Relaxed surfaces of CdBe2Te3 (Cc)

Miller indices refer to the conventional cell with roughly a = 7.2 Å, b = 12.5 Å, c = 7.2 Å, beta = 109.5°. A slab's termination, or an adsorbate's site, needn't be the most stable one. Unless it was free, the lattice is the bulk crystal's, which may come from another functional.

A (010) slab (8 Be, 4 Cd and 12 Te atoms), relaxed in r2SCAN+rVV10:
24
Lattice="7.1788 0 0 -2.298 6.8593 0 0 0 24.9939" pbc="T T F"
Te 0.062 2.825 7.091
Te 2.229 5.902 7.225
Cd 6.953 0.192 7.768
Be 2.17 3.614 7.795
Te 3.794 2.443 9.083
Be -1.062 3.364 9.194
Be 1.361 6.789 9.324
Te -0.925 5.819 9.637
Te -0.023 2.367 11.191
Cd 2.556 3.402 11.422
Te 2.552 6.194 11.427
Be -2.228 6.81 11.493
Be 1.362 6.81 13.501
Cd -1.034 3.402 13.571
Te -1.038 6.194 13.567
Te 3.567 2.367 13.803
Te 2.664 5.819 15.357
Be -2.228 6.789 15.67
Be 2.527 3.364 15.8
Te 0.205 2.443 15.911
Cd 3.364 0.192 17.226
Be 5.759 3.614 17.199
Te -1.36 5.902 17.768
Te 3.651 2.825 17.903

A (101) slab (20 Be, 10 Cd and 30 Te atoms), relaxed in r2SCAN+rVV10 with the first 12 atoms held:
60
Lattice="11.6987 0 0 0 12.6272 0 0 0 23.1891" pbc="T T F"
Te 1.377 1.309 11.399
Te 7.226 5.004 11.399
Be 5.78 3.057 11.576
Be 11.63 3.256 11.576
Cd 5.807 7.403 11.638
Be 11.615 7.372 11.599
Te 1.534 9.23 11.562
Te 7.384 9.711 11.562
Cd 11.656 11.538 11.638
Be 5.766 11.568 11.599
Te 7.111 1.007 11.79
Te 1.262 5.307 11.79
Te 7.241 1.36 6.879
Te 1.392 4.954 6.879
Te 7.52 9.203 7.326
Te 1.671 9.738 7.326
Te 1.467 1.053 7.44
Te 7.316 5.26 7.44
Cd 0.328 7.353 7.735
Cd 6.177 11.588 7.735
Be 0.335 3.117 7.912
Be 6.185 3.197 7.912
Be 6.236 7.322 7.962
Be 0.386 11.619 7.962
Te 4.274 7.541 9.264
Te 10.123 11.4 9.264
Cd 8.584 1.134 9.358
Cd 2.734 5.18 9.358
Be 8.719 9.391 9.448
Be 2.87 9.55 9.448
Be 2.867 1.04 9.459
Te 4.44 2.939 9.527
Te 10.289 3.375 9.527
Be 8.716 5.273 9.459
Te 10.055 7.34 9.687
Te 4.205 11.601 9.687
Te 10.119 7.58 13.508
Te 4.269 11.361 13.508
Te 10.265 2.957 13.6
Te 4.415 3.356 13.6
Be 2.812 9.415 13.704
Be 8.661 9.526 13.704
Cd 2.769 1.078 13.838
Be 8.656 1.083 13.777
Be 2.807 5.23 13.777
Cd 8.618 5.236 13.838
Te 4.132 7.331 13.91
Te 9.982 11.609 13.91
Be 0.288 2.98 15.242
Be 6.137 3.334 15.242
Be 6.07 7.304 15.302
Be 0.221 11.637 15.302
Cd 0.414 7.338 15.397
Cd 6.264 11.603 15.397
Te 7.466 9.166 15.817
Te 1.616 9.775 15.817
Te 7.427 1.422 15.876
Te 1.578 4.891 15.876
Te 1.189 1 16.159
Te 7.039 5.314 16.159

A (33-1) slab (20 Be, 10 Cd and 30 Te atoms), relaxed in r2SCAN+rVV10 with the first 12 atoms held:
60
Lattice="7.2763 0 0 -0.1952 20.4236 0 0 0 23.1972" pbc="T T F"
Te 4.691 2.511 11.419
Te 7.004 5.914 11.374
Be 1.984 6.866 11.546
Te 4.171 12.976 11.543
Be 4.567 0.048 11.571
Be 6.971 3.452 11.578
Te 1.776 9.349 11.584
Cd 4.438 10.204 11.566
Cd 6.895 13.609 11.603
Be 2.059 17.08 11.645
Te 7.01 16.385 11.799
Te 2.095 19.565 11.823
Te 6.533 6.213 7.118
Te 6.948 16.006 7.079
Te 1.926 19.348 7.055
Te 4.016 2.488 7.313
Te 2.15 9.724 7.368
Te 4.466 12.893 7.532
Cd 6.49 3.568 7.83
Cd 1.77 7.046 7.832
Be 3.971 0.174 7.882
Be 1.627 17.118 7.855
Be 4.254 10.572 8.049
Be 6.608 13.826 7.968
Te 5.845 9.311 9.303
Te 0.894 12.675 9.329
Be 5.734 6.807 9.354
Be 0.882 10.214 9.409
Be 3.133 13.663 9.448
Cd 5.643 16.934 9.379
Cd 0.797 20.337 9.429
Be 3.37 3.418 9.505
Te 2.955 16.117 9.548
Te 5.322 19.715 9.45
Te 1.046 2.698 9.7
Te 3.444 5.914 9.701
Te 3.344 16.166 13.518
Te 5.677 19.542 13.494
Te 0.715 2.544 13.626
Te 3.142 6.191 13.58
Be 0.875 0.042 13.74
Be 3.227 13.708 13.693
Be 5.641 17.049 13.723
Cd 3.405 3.409 13.786
Cd 5.879 6.797 13.812
Be 0.916 10.306 13.78
Te 5.869 9.582 13.901
Te 0.944 12.767 13.913
Be 4.152 10.558 15.179
Be 6.474 13.834 15.153
Be 6.805 3.744 15.33
Be 1.819 7.161 15.259
Cd 1.59 17.333 15.304
Cd 4.292 0.412 15.364
Te 4.374 12.868 15.688
Te 2.097 9.483 15.761
Te 6.464 16.114 15.837
Te 1.542 19.991 15.973
Te -0.043 5.957 16.124
Te 4.754 2.982 16.227

A (22-1) slab (16 Be, 8 Cd and 24 Te atoms), relaxed in r2SCAN+rVV10 with the first 16 atoms held:
48
Lattice="7.2763 0 0 -1.3288 13.81 0 0 0 26.313" pbc="T T F"
Te 5.908 11.339 11.304
Be 0.913 12.294 11.318
Be 5.785 8.928 11.828
Te 3.508 8.069 12.214
Be 3.472 5.586 12.415
Te 1.147 4.922 12.671
Te 5.584 1.514 12.935
Cd 1.032 2.148 12.898
Cd 4.522 12.588 13.378
Te 1.86 11.745 13.525
Te -0.188 8.318 13.838
Be 2.068 9.285 13.864
Te 4.775 4.961 14.398
Be -0.221 5.916 14.412
Be 4.651 2.55 14.922
Te 2.375 1.691 15.308
Te 5.151 10.744 7.168
Te 3.3 7.136 7.51
Te 1.076 3.834 8.049
Cd 0.354 11.092 7.996
Be 5.131 8.508 8.124
Be 3.043 5.024 8.653
Te 5.908 0.735 8.898
Be 0.747 1.774 9.203
Be 4.68 12.13 9.277
Te 2.395 11.261 9.677
Te -0.564 7.88 9.79
Cd 2.225 8.397 9.778
Cd -0.21 5.086 10.219
Te 4.38 4.284 10.461
Te 2.315 0.858 10.732
Be 4.596 1.802 10.733
Be 1.02 13.071 15.588
Te 5.955 12.329 15.777
Te 3.223 8.888 15.957
Cd 5.951 9.554 16.146
Te 0.785 5.269 16.55
Cd 3.458 6.156 16.646
Te 5.882 1.976 16.948
Be 4.209 13.423 16.95
Be 0.958 2.771 17.148
Be 1.892 10.096 17.475
Te 2.158 12.469 17.658
Be -0.398 6.696 18.06
Te 0.042 9.02 18.514
Cd 4.107 3.405 18.717
Te 4.838 6.071 19.065
Te 1.7 2.405 19.319
